Relaxed surfaces of Ba3GeO (Pbcm)

Miller indices refer to the conventional cell with roughly a = 7.5 Å, b = 7.6 Å, c = 21.4 Å. A slab's termination, or an adsorbate's site, needn't be the most stable one. Unless it was free, the lattice is the bulk crystal's, which may come from another functional.

A (133) slab (120 Ba, 40 Ge and 40 O atoms), relaxed in r2SCAN+rVV10 with the first 78 atoms held:
200
Lattice="22.6719 0 0 2.5126 23.7223 0 0 0 28.1364" pbc="T T F"
Ba 19.531 14.032 11.966
Ba 22.953 15.703 11.972
O 4.406 5.512 12.127
Ba 5.473 11.659 12.121
O 5.663 17.374 12.127
Ba 5.843 23.041 12.143
Ba 14.466 20.713 12.276
Ba 16.696 11.563 12.426
Ba 22.366 19.466 12.438
Ba 10.547 7.13 12.451
Ge 1.815 9.263 12.582
Ba 13.21 9.885 12.601
Ge 3.071 21.234 12.616
O 20.779 1.381 12.692
O 22.035 13.242 12.692
Ba 10.918 19.37 12.743
Ba 8.195 16.608 12.776
Ge 18.275 5.22 12.925
Ba 16.109 15.406 12.917
Ge 19.531 17.157 12.949
Ba 21.696 6.971 12.956
Ba 4.216 3.007 13.13
Ba 6.939 5.769 13.097
O 15.771 9.135 13.181
O 17.027 20.996 13.181
Ge 12.063 1.143 13.257
Ba 1.924 12.492 13.272
Ge 13.319 13.114 13.292
Ba 15.439 2.911 13.435
Ba 21.11 10.814 13.447
Ba 4.587 15.247 13.422
Ba 0.668 1.665 13.597
O 9.471 5.003 13.746
O 10.728 16.865 13.746
Ba 11.804 23.058 13.73
Ba 9.661 10.718 13.753
Ba 14.853 6.674 13.901
Ba 18.275 8.345 13.908
Ge 6.939 8.894 14.08
Ge 8.195 20.679 14.056
Ba 19.531 21.228 14.229
Ba 22.953 22.899 14.235
O 3.15 0.847 14.39
Ba 3.33 6.515 14.406
O 4.406 12.708 14.39
Ba 5.473 18.854 14.384
Ba 11.953 4.186 14.539
Ba 19.854 2.94 14.701
Ba 10.547 14.325 14.714
Ba 16.696 18.758 14.689
Ge 1.815 16.458 14.845
Ge 0.558 4.708 14.879
Ba 13.21 17.081 14.865
Ba 5.683 0.082 15.039
Ba 8.405 2.844 15.006
O 20.779 8.577 14.955
O 22.035 20.438 14.955
Ge 17.018 0.63 15.212
Ge 18.275 12.416 15.188
Ba 21.696 14.167 15.219
Ba 16.109 22.602 15.18
O 14.515 4.469 15.444
Ba 4.216 10.202 15.393
Ba 6.939 12.964 15.36
O 15.771 16.33 15.444
Ge 12.063 8.339 15.52
Ba 24.596 19.688 15.535
Ge 13.319 20.31 15.555
Ba 15.439 10.106 15.698
Ba 21.11 18.01 15.71
Ba 4.587 22.443 15.685
Ba 23.34 8.86 15.86
O 8.215 0.338 16.009
Ba 9.291 6.531 15.993
O 9.471 12.199 16.009
Ba 9.661 17.914 16.016
Ba 14.853 13.869 16.164
Ba 18.275 15.541 16.171
Ba 16.054 19.031 8.017
Ba 18.906 21.493 8.233
Ba 10.575 4.638 8.293
Ba 9.908 15.281 8.503
Ba 23.939 16.047 8.473
O 18.413 19.024 8.737
O 1.29 10.704 8.786
Ba 3.58 11.315 8.835
Ba 4.207 0.491 8.888
Ba 17.996 12.108 8.931
Ge 20.814 14.957 8.932
Ge 15.667 21.945 9.197
Ba 12.047 8.51 9.303
Ba 20.974 18.239 9.343
Ba 12.384 19.809 9.312
O 10.822 2.586 9.476
O 11.864 14.417 9.499
Ba 17.874 16.121 9.542
Ge 14.478 10.779 9.605
Ba 22.992 8.768 9.669
Ba 14.409 13.979 9.7
Ba 10.454 0.029 9.93
Ba 5.697 4.305 9.905
Ba 19.757 6.69 9.862
Ge 8.279 6.245 9.96
Ba 22.482 12.325 9.969
Ge 9.49 18.17 9.955
O 7.016 22.15 10.032
Ba 16.451 4.248 10.145
O 5.548 10.112 10.124
Ba 6.039 15.607 10.053
Ba 8.007 9.565 10.169
Ba 13.197 2.499 10.299
O 23.379 17.715 10.355
Ge 1.818 2.059 10.533
Ge 3.082 14.243 10.527
Ba 6.642 19.653 10.534
O 21.99 5.956 10.597
Ba 16.139 8.294 10.61
Ba 11.211 12.202 10.559
Ba 24.28 23.22 10.605
O 17.152 13.854 10.7
Ge 19.538 9.798 10.771
Ge 13.414 5.81 10.919
Ge 14.771 17.672 10.877
Ge 20.719 21.756 10.929
Ba 9.389 22.091 10.929
Ba 21.32 3.455 10.992
Ba 1.865 5.288 10.971
O 15.817 2.09 11.062
Ba 4.682 8.101 11.25
O 10.82 9.579 11.297
Ba 3.064 18.168 11.324
Ba 17.909 19.499 11.271
O 12.003 21.447 11.267
Ba 11.898 15.99 11.508
Ba 9.546 3.367 11.572
Ba 17.386 23.253 11.634
Ba 18.244 1.154 11.698
Ge 6.768 1.556 11.728
Ge 8.272 13.49 11.665
Ge 5.854 4.295 16.409
Ba 17.049 4.697 16.438
Ba 20.42 6.32 16.502
Ge 6.862 16.082 16.472
Ba 3.075 2.484 16.565
Ba 3.236 13.583 16.629
Ba 12.07 11.405 16.812
O 4.314 19.994 16.839
O 3.131 8.125 16.869
Ba 19.896 10.074 16.865
Ba 10.452 21.472 16.887
Ba 13.973 2.396 17.144
O 19.477 3.76 17.075
Ge 21.879 0.041 17.217
Ba 10.756 0.563 17.166
Ba 5.745 7.482 17.207
Ge 17.087 7.816 17.207
Ge 23.035 11.901 17.259
O 20.654 15.719 17.437
Ge 18.268 19.775 17.365
Ba 13.526 6.352 17.531
Ba 21.667 21.278 17.526
O 15.816 23.617 17.539
Ge 10.803 3.791 17.603
Ba 8.492 9.92 17.602
Ge 12.052 15.33 17.61
Ba 3.923 17.371 17.577
Ba 22.097 3.351 17.838
O 14.427 11.857 17.781
Ba 18.842 1.602 17.991
O 9.586 19.461 18.012
Ba 7.127 20.008 17.967
O 8.117 7.423 18.104
Ba 9.095 13.965 18.083
Ba 6.924 1.545 18.231
Ba 2.167 5.822 18.206
Ge 5.644 11.403 18.181
Ba 15.324 17.247 18.168
Ge 6.855 23.328 18.176
Ba 18.049 22.883 18.274
Ba 23.397 15.594 18.436
Ge 23.328 18.794 18.532
Ba 14.814 20.805 18.468
Ba 19.932 13.452 18.595
O 3.27 15.156 18.637
O 1.799 3.265 18.66
Ba 2.75 9.764 18.824
Ba 16.832 11.334 18.793
Ba 3.087 21.063 18.833
Ge 22.139 7.628 18.94
Ba 8.415 5.36 19.249
Ge 16.992 14.616 19.204
Ba 19.81 17.464 19.205
Ba 11.554 18.258 19.301
O 13.844 18.869 19.35
O 19.392 10.548 19.399
Ba 5.226 14.292 19.634
Ba 13.866 13.525 19.664
Ba 2.046 1.212 19.844
Ba 18.899 8.08 19.903
Ba 21.752 10.542 20.119

A (111) slab (48 Ba, 16 Ge and 16 O atoms), relaxed in r2SCAN+rVV10 with the first 30 atoms held:
80
Lattice="10.6708 0 0 5.3323 22.0344 0 0 0 26.3614" pbc="T T F"
Ba 13.368 21.685 11.223
Ge 7.789 13.007 11.281
Ba 4.907 1.876 11.735
Ba 2.699 4.992 11.901
Ba 4.969 15.194 11.944
O 5.374 4.543 12.092
O 10.709 4.543 12.092
Ba 10.941 15.952 12.133
Ba 8.035 4.081 12.329
Ba 5.722 7.233 12.342
Ge 8.037 18.165 12.682
Ge 13.317 18.152 12.736
Ba 10.3 7.05 13.077
Ba 7.986 10.202 13.089
O 5.313 9.74 13.326
O 10.648 9.74 13.326
Ba 10.413 20.366 13.285
Ba 2.652 9.29 13.518
Ba 5.714 21.123 13.474
Ba 11.115 12.407 13.683
Ge 8.233 1.276 14.138
Ge 2.816 1.257 14.217
Ba 7.986 14.632 14.195
Ba 5.014 12.221 14.427
Ba 11.052 3.519 14.58
O 5.313 14.929 14.621
O 10.648 14.929 14.621
Ba 5.081 4.277 14.769
Ba 5.722 17.604 14.93
Ba 13.322 15.236 15.001
Ba 5.233 8.394 8.043
Ba 13.042 10.922 8.061
Ba 5.627 0.774 8.229
Ba 8.181 10.562 8.232
O 5.321 10.836 8.318
O 10.598 11.168 8.462
Ba 5.496 13.467 8.63
Ba 13.329 16.072 9.081
Ba 10.378 13.57 9.198
Ge 2.974 2.599 9.319
Ba 5.555 4.801 9.402
Ba 10.318 5.389 9.387
Ge 7.925 2.575 9.496
O 5.26 16.122 9.595
O 10.711 16.307 9.614
Ba 7.913 16.366 9.791
Ba 10.851 18.894 9.859
Ge 7.968 7.8 10.052
Ba 7.87 21.389 10.11
Ge 2.865 7.956 10.215
O 10.642 21.429 10.5
Ba 10.815 9.792 10.641
Ba 5.111 18.751 10.555
Ge 13.283 13.105 10.749
Ba 10.862 2.014 10.925
Ba 5.015 10.718 10.923
O 5.417 21.316 10.999
Ge 2.517 6.365 15.235
Ge 8.045 6.461 15.357
Ba 13.389 19.828 15.732
O 10.677 20.086 15.735
Ba 10.556 17.432 15.839
Ba 5.689 8.826 16.045
Ge 7.927 11.791 16.002
Ba 5.614 0.678 16.14
Ba 10.418 9.628 16.075
Ge 13.06 11.835 16.136
O 5.466 20.188 16.266
Ba 8.172 20.137 16.471
Ba 10.548 0.726 16.828
O 5.387 3.057 16.998
O 10.795 3.451 17.146
Ba 7.818 3.685 17.143
Ba 10.311 13.949 17.193
Ba 5.515 14.409 17.337
Ge 7.784 16.799 17.3
Ba 10.782 5.911 17.369
Ba 2.952 3.323 17.469
Ge 13.641 17.009 17.461
Ba 5.364 18.709 18.549

A (120) slab (96 Ba, 32 Ge and 32 O atoms), relaxed in r2SCAN+rVV10 with the first 76 atoms held:
160
Lattice="16.869 0 0 0 21.3787 0 0 0 30.5856" pbc="T T F"
Ba 16.779 3.061 12.279
Ba 16.779 7.628 12.279
Ba 2.985 5.345 12.451
Ba 3.053 16.034 12.587
Ge 10.804 16.034 12.561
Ge 11.005 0 12.744
Ge 11.005 10.689 12.744
O 2.515 13.36 12.723
O 2.515 18.708 12.723
O 2.554 2.671 12.8
O 2.554 8.019 12.8
Ba 2.056 0 13.001
Ge 11.031 5.345 13.014
Ba 2.056 10.689 13.001
Ba 5.172 2.281 13.362
Ba 5.172 8.409 13.362
Ba 13.242 2.281 13.545
Ba 13.242 8.409 13.545
Ba 13.758 12.97 13.666
Ba 13.758 19.098 13.666
Ba 4.959 12.97 13.848
Ba 4.959 19.098 13.848
Ba 8.075 0 14.209
Ba 8.075 10.689 14.209
Ge 15.969 16.034 14.196
O 7.577 13.36 14.411
O 7.577 18.708 14.411
Ge 15.995 0 14.467
O 7.615 2.671 14.488
O 7.615 8.019 14.488
Ge 15.995 10.689 14.467
Ba 7.078 5.345 14.624
Ge 16.196 5.345 14.65
Ba 7.146 16.034 14.759
Ba 10.221 13.751 14.932
Ba 10.221 18.317 14.932
Ba 1.347 13.751 15.152
Ba 1.347 18.317 15.152
Ba 2.038 3.061 15.434
Ba 2.038 7.628 15.434
Ba 10.033 3.061 15.654
Ba 10.033 7.628 15.654
Ba 13.108 5.345 15.826
Ge 4.058 16.034 15.936
Ba 13.176 16.034 15.962
Ge 4.259 0 16.119
Ge 4.259 10.689 16.119
O 12.638 13.36 16.098
O 12.638 18.708 16.098
O 12.677 2.671 16.175
O 12.677 8.019 16.175
Ba 12.179 0 16.376
Ge 4.285 5.345 16.389
Ba 12.179 10.689 16.376
Ba 15.295 2.281 16.737
Ba 15.295 8.409 16.737
Ba 6.496 2.281 16.92
Ba 6.496 8.409 16.92
Ba 7.012 12.97 17.041
Ba 7.012 19.098 17.041
Ba 15.082 12.97 17.223
Ba 15.082 19.098 17.223
Ba 1.329 0 17.584
Ba 1.329 10.689 17.584
Ge 9.223 16.034 17.571
Ge 9.249 0 17.842
Ge 9.249 10.689 17.842
O 0.831 13.36 17.786
O 0.831 18.708 17.786
O 0.869 2.671 17.863
O 0.869 8.019 17.863
Ba 0.332 5.345 17.999
Ge 9.45 5.345 18.025
Ba 0.4 16.034 18.134
Ba 3.475 13.751 18.307
Ba 3.475 18.317 18.307
Ge 12.904 5.345 8.352
Ba 15.608 3.131 8.627
Ba 15.608 7.558 8.627
Ba 9.678 5.345 8.714
Ba 6.739 2.878 9.129
Ba 6.739 7.811 9.129
Ba 8.902 16.034 9.212
O 9.165 2.796 9.502
O 9.165 7.893 9.502
Ba 8.957 10.912 9.599
Ba 8.957 21.156 9.599
O 9.378 13.432 9.669
O 9.378 18.636 9.669
Ge 0.915 0.066 9.921
Ba 11.849 2.608 9.919
Ba 11.849 8.081 9.919
Ge 0.915 10.623 9.921
Ge 0.723 5.345 9.988
Ba 2.912 2.5 10.076
Ba 2.912 8.19 10.076
Ba 3.794 12.71 10.13
Ba 3.794 19.358 10.13
Ba 11.669 13.311 10.607
Ba 11.669 18.757 10.607
Ba 14.738 10.722 10.878
Ba 14.738 21.346 10.878
O 14.326 2.63 10.985
O 14.326 8.059 10.985
Ge 5.818 16.034 11.026
Ge 6.067 0.16 11.095
Ge 6.067 10.529 11.095
Ge 6.15 5.345 11.239
O 14.376 13.405 11.237
O 14.376 18.663 11.237
Ba 13.984 5.345 11.393
Ba 0.108 13.553 11.392
Ba 0.108 18.515 11.392
Ba 14.098 16.034 11.495
Ba 7.907 13.661 11.756
Ba 7.907 18.407 11.756
Ba 8.826 3.054 12.099
Ba 8.826 7.636 12.099
Ba 11.428 13.743 18.487
Ba 11.428 18.325 18.487
Ba 12.347 2.972 18.83
Ba 12.347 7.717 18.83
Ba 6.156 5.345 19.09
Ba 3.277 2.863 19.194
Ba 3.277 7.826 19.194
Ba 6.27 16.034 19.193
O 5.878 2.716 19.348
O 5.878 7.974 19.348
Ge 14.104 16.034 19.347
Ge 14.187 10.85 19.491
Ge 14.187 21.218 19.491
Ge 14.436 5.345 19.56
O 5.928 13.319 19.601
O 5.928 18.749 19.601
Ba 5.516 0.033 19.707
Ba 5.516 10.657 19.707
Ba 8.585 2.622 19.978
Ba 8.585 8.067 19.978
Ba 16.46 2.021 20.456
Ba 16.46 8.669 20.456
Ba 0.472 13.189 20.51
Ba 0.472 18.879 20.51
Ge 2.662 16.034 20.597
Ge 2.47 10.756 20.665
Ba 8.404 13.298 20.667
Ba 8.404 18.77 20.667
Ge 2.47 21.312 20.665
O 10.876 2.742 20.917
O 10.876 7.947 20.917
Ba 11.297 0.222 20.986
Ba 11.297 10.467 20.986
O 11.089 13.486 21.083
O 11.089 18.582 21.083
Ba 11.352 5.345 21.374
Ba 13.514 13.568 21.457
Ba 13.514 18.5 21.457
Ba 10.575 16.034 21.871
Ba 4.645 13.82 21.959
Ba 4.645 18.248 21.959
Ge 7.349 16.034 22.234

A (111) slab (48 Ba, 16 Ge and 16 O atoms), relaxed in r2SCAN+rVV10 with the first 32 atoms held:
80
Lattice="10.6708 0 0 5.3323 22.0344 0 0 0 26.2075" pbc="T T F"
O 5.371 0.646 11.192
O 10.706 0.646 11.192
Ba 10.302 12.056 11.233
Ba 5.669 3.353 11.386
Ba 2.697 0.942 11.618
Ge 7.868 14.318 11.596
Ge 13.121 14.298 11.675
Ba 10.239 3.168 12.129
Ba 8.032 6.284 12.295
Ba 10.302 16.486 12.339
O 5.371 5.835 12.487
O 10.706 5.835 12.487
Ba 5.603 17.243 12.528
Ba 2.697 5.373 12.724
Ba 11.054 8.525 12.736
Ge 7.978 19.444 13.131
Ge 13.37 19.457 13.077
Ba 4.962 8.342 13.471
Ba 13.319 11.494 13.484
O 5.31 11.032 13.721
O 10.645 11.032 13.721
Ba 15.745 21.658 13.679
Ba 5.714 0.381 13.869
Ba 7.984 10.582 13.912
Ba 5.777 13.699 14.078
Ge 2.894 2.568 14.532
Ge 8.148 2.549 14.611
Ba 13.319 15.924 14.59
Ba 10.346 13.513 14.822
Ba 5.714 4.811 14.974
O 5.31 16.221 15.016
O 10.645 16.221 15.016
Ba 4.866 1.471 8.434
Ba 10.604 9.658 8.439
Ba 7.711 12.178 8.448
Ba 0.484 1.722 8.611
Ge 8.117 21.026 8.612
Ba 13.521 11.941 8.703
O 10.583 12.114 8.686
O 5.294 12.454 8.892
Ba 10.764 14.862 9.018
Ba 8.031 17.669 9.153
Ge 8.276 3.622 9.577
Ba 10.898 5.929 9.728
Ba 4.947 6.703 9.75
Ba 5.188 14.882 9.707
Ge 2.776 3.814 9.759
O 10.564 17.283 9.908
O 5.315 17.535 10.009
Ba 13.272 17.677 10.156
Ba 5.617 20.161 10.296
Ge 2.624 9.079 10.446
Ge 8.204 9.201 10.589
Ba 10.342 20.065 10.824
Ba 8.017 0.502 10.866
Ba 5.495 11.06 11.048
Ba 10.52 5.807 15.159
Ba 7.999 16.365 15.341
Ba 11.006 18.836 15.384
Ge 7.812 7.666 15.618
Ge 2.721 7.788 15.761
Ba 5.06 18.74 15.911
Ba 8.076 21.224 16.052
O 5.362 21.366 16.198
O 10.783 21.618 16.299
Ge 13.239 13.053 16.448
Ba 10.828 1.985 16.5
Ba 11.069 10.164 16.458
Ba 5.118 10.938 16.479
Ge 7.74 13.244 16.631
Ba 13.316 21.232 17.055
Ba 5.252 2.005 17.189
O 10.721 4.413 17.316
O 5.432 4.753 17.521
Ba 2.494 4.926 17.504
Ba 4.861 15.144 17.596
Ge 13.231 17.876 17.595
Ba 8.305 4.689 17.76
Ba 5.412 7.208 17.768
Ba 11.15 15.396 17.774

A (017) slab (96 Ba, 32 Ge and 32 O atoms), relaxed in r2SCAN+rVV10 with the first 60 atoms held:
160
Lattice="7.5432 0 0 0 56.9946 0 0 0 27.2336" pbc="T T F"
Ba 1.344 45.803 11.522
Ba 4.018 11.392 11.592
Ge 1.944 17.471 11.589
Ba 3.526 23.599 11.606
O 1.886 53.692 11.83
O 5.657 25.275 11.862
Ba 0.204 10.682 12.147
Ba 0.204 26.973 12.129
Ba 2.421 4.736 12.201
Ge 5.697 4.736 12.201
Ge 1.846 33.233 12.201
Ba 5.122 33.233 12.201
Ba 0.204 39.494 12.274
Ba 0.204 55.785 12.256
O 5.657 41.192 12.541
O 1.886 12.774 12.573
Ba 3.526 42.867 12.797
Ge 1.944 48.996 12.814
Ba 4.018 55.075 12.811
Ba 1.344 20.664 12.881
Ba 6.199 49.301 12.937
Ba 3.526 14.89 13.007
Ge 5.6 20.969 13.004
Ba 4.018 27.098 13.021
O 5.657 0.196 13.245
O 1.886 28.773 13.277
Ba 7.339 30.471 13.544
Ge 1.846 8.234 13.617
Ba 5.122 8.234 13.617
Ba 7.339 14.18 13.562
Ba 2.421 36.732 13.617
Ge 5.697 36.732 13.617
Ba 7.339 2.289 13.671
Ba 7.339 42.992 13.69
O 5.657 16.272 13.989
O 1.886 44.69 13.956
Ba 3.526 1.578 14.226
Ba 4.018 46.365 14.212
Ge 5.6 52.494 14.229
Ba 6.199 24.162 14.296
Ba 4.018 18.388 14.423
Ge 1.944 24.467 14.42
Ba 3.526 30.596 14.437
Ba 1.344 52.799 14.353
O 1.886 3.694 14.661
O 5.657 32.272 14.693
Ba 2.421 11.733 15.032
Ge 5.697 11.733 15.032
Ba 0.204 17.678 14.978
Ba 0.204 33.97 14.96
Ge 1.846 40.23 15.032
Ba 5.122 40.23 15.032
Ba 0.204 5.787 15.087
Ba 0.204 46.49 15.105
O 1.886 19.771 15.404
O 5.657 48.188 15.372
Ba 4.018 5.077 15.642
Ba 3.526 49.864 15.628
Ge 1.944 55.992 15.645
Ba 1.344 27.66 15.712
Ba 6.776 0.348 7.894
Ba 0.769 28.823 7.918
Ba 2.111 23.267 8.056
Ge 5.402 22.668 8.523
Ba 2.996 44.721 8.537
O 5.566 2.304 8.617
Ba 3.492 3.75 8.604
O 2.026 30.764 8.629
Ba 4.172 32.052 8.578
Ba 6 10.763 8.678
Ba 4.202 16.447 8.721
Ba 1.656 39.207 8.725
Ba 7.413 19.931 9.017
Ge 5.93 38.633 9.219
O 1.868 46.758 9.212
Ge 1.727 10.294 9.282
O 5.536 18.307 9.327
Ba 5.264 26.139 9.278
Ba 7.362 48.226 9.303
Ba 2.413 54.971 9.373
Ba 7.372 3.928 9.466
Ba 0.254 32.462 9.468
Ge 1.976 26.206 9.616
O 1.981 5.571 9.841
O 5.548 33.989 9.806
Ba 3.93 35.974 9.753
Ge 5.63 54.874 9.782
Ba 3.601 7.715 9.978
Ba 1.406 13.626 9.995
Ba 6.082 42.133 9.982
Ba 3.724 48.347 10.043
Ba 3.836 20.108 10.163
O 1.747 21.808 10.249
Ge 5.64 13.894 10.342
Ge 1.825 42.126 10.292
Ge 1.607 1.295 10.517
Ge 6.03 29.741 10.475
O 5.763 50.061 10.529
Ba 0.041 7.433 10.6
Ba 7.299 52.161 10.639
Ba 7.496 36.031 10.728
Ba 4.953 1.199 10.877
O 5.638 9.282 10.931
Ba 7.309 23.372 10.917
Ba 2.639 29.661 10.885
O 1.984 37.71 10.966
Ge 5.381 45.67 11.173
Ba 3.704 51.739 11.386
Ba 6.3 17.182 11.509
Ba 4.011 39.33 11.613
Ba 3.999 34.115 15.63
Ba 6.283 56.379 15.679
Ba 3.66 21.807 15.818
Ge 5.416 27.951 15.92
O 5.64 7.168 16.317
Ba 7.505 21.375 16.28
O 1.989 35.788 16.253
Ba 2.589 43.682 16.296
Ba 4.891 15.416 16.411
Ba 7.5 37.43 16.492
Ba 0.045 9.052 16.627
Ge 1.564 15.107 16.672
Ge 5.98 43.748 16.738
Ba 0.042 49.985 16.745
O 1.69 51.887 16.696
Ge 5.645 2.557 16.88
Ge 1.841 31.413 16.949
O 5.769 23.225 17.041
Ba 3.952 53.394 16.985
Ba 6.108 31.32 17.225
Ba 1.424 2.847 17.264
Ba 3.595 8.753 17.258
Ba 3.891 25.167 17.27
O 1.967 10.875 17.385
O 5.527 39.514 17.44
Ge 5.667 18.761 17.55
Ba 3.921 37.496 17.473
Ge 1.989 47.222 17.536
Ba 7.328 12.547 17.757
Ba 0.221 40.991 17.785
Ba 5.165 46.955 17.803
O 5.637 55.118 17.865
Ge 1.73 6.161 17.953
Ba 2.307 18.924 18
O 2.026 26.787 18.006
Ge 5.925 34.859 18.012
Ba 0.259 53.845 17.959
Ba 0.254 24.948 18.094
Ba 1.653 34.29 18.523
Ba 4.333 0.019 18.578
Ba 6.011 5.725 18.555
Ba 3.482 12.742 18.569
O 5.557 14.215 18.593
O 2.007 42.687 18.608
Ge 2.101 22.273 18.706
Ba 3.082 28.807 18.669
Ba 4.159 41.409 18.692
Ba 5.43 21.738 19.22
Ba 6.864 16.139 19.276
Ba 0.829 44.661 19.323

A (100) slab (48 Ba, 16 Ge and 16 O atoms), relaxed in r2SCAN+rVV10 with the first 32 atoms held:
80
Lattice="7.5476 0 0 0 21.3787 0 0 0 30.3944" pbc="T T F"
Ba 1.811 5.345 12.77
Ba 1.963 16.034 12.77
Ge 5.661 0 13.272
O 1.93 2.671 13.311
O 1.93 8.019 13.311
Ge 5.661 10.689 13.272
O 1.844 13.36 13.311
O 1.844 18.708 13.311
Ge 5.914 5.345 13.369
Ge 5.407 16.034 13.369
Ba 1.887 0 13.847
Ba 1.887 10.689 13.847
Ba 4.054 3.061 14.951
Ba 4.054 7.628 14.951
Ba 7.267 13.751 14.951
Ba 7.267 18.317 14.951
Ba 0.281 3.061 15.443
Ba 0.281 7.628 15.443
Ba 3.493 13.751 15.443
Ba 3.493 18.317 15.443
Ba 5.661 0 16.548
Ba 5.661 10.689 16.548
Ge 2.14 5.345 17.025
Ge 1.633 16.034 17.025
Ge 1.887 0 17.123
O 5.704 2.671 17.083
O 5.704 8.019 17.083
Ge 1.887 10.689 17.123
O 5.618 13.36 17.083
O 5.618 18.708 17.083
Ba 5.585 5.345 17.625
Ba 5.736 16.034 17.625
Ba 0.679 2.727 8.145
Ba 0.679 7.962 8.145
Ba 3.095 13.417 8.145
Ba 3.095 18.651 8.145
Ba 5.661 0 9.124
Ba 5.661 10.689 9.124
O 6.069 2.615 9.534
O 6.069 8.074 9.534
O 5.252 13.305 9.534
O 5.252 18.763 9.534
Ge 1.885 5.345 9.62
Ge 1.889 16.034 9.62
Ge 1.887 0 9.702
Ba 5.63 5.345 9.73
Ge 1.887 10.689 9.702
Ba 5.691 16.034 9.73
Ba 3.649 2.405 11.139
Ba 3.649 8.285 11.139
Ba 0.125 13.094 11.139
Ba 0.125 18.974 11.139
Ba 7.351 2.367 11.765
Ba 7.351 8.322 11.765
Ba 3.97 13.057 11.765
Ba 3.97 19.011 11.765
Ba 3.577 2.367 18.629
Ba 3.577 8.322 18.629
Ba 0.196 13.057 18.629
Ba 0.196 19.011 18.629
Ba 7.423 2.405 19.255
Ba 7.423 8.285 19.255
Ba 3.898 13.094 19.255
Ba 3.898 18.974 19.255
Ge 5.661 0 20.693
Ba 1.856 5.345 20.664
Ge 5.661 10.689 20.693
Ba 1.917 16.034 20.664
Ge 5.658 5.345 20.775
Ge 5.663 16.034 20.775
O 2.295 2.615 20.86
O 2.295 8.074 20.86
O 1.478 13.305 20.86
O 1.478 18.763 20.86
Ba 1.887 0 21.27
Ba 1.887 10.689 21.27
Ba 4.453 2.727 22.249
Ba 4.453 7.962 22.249
Ba 6.869 13.417 22.249
Ba 6.869 18.651 22.249
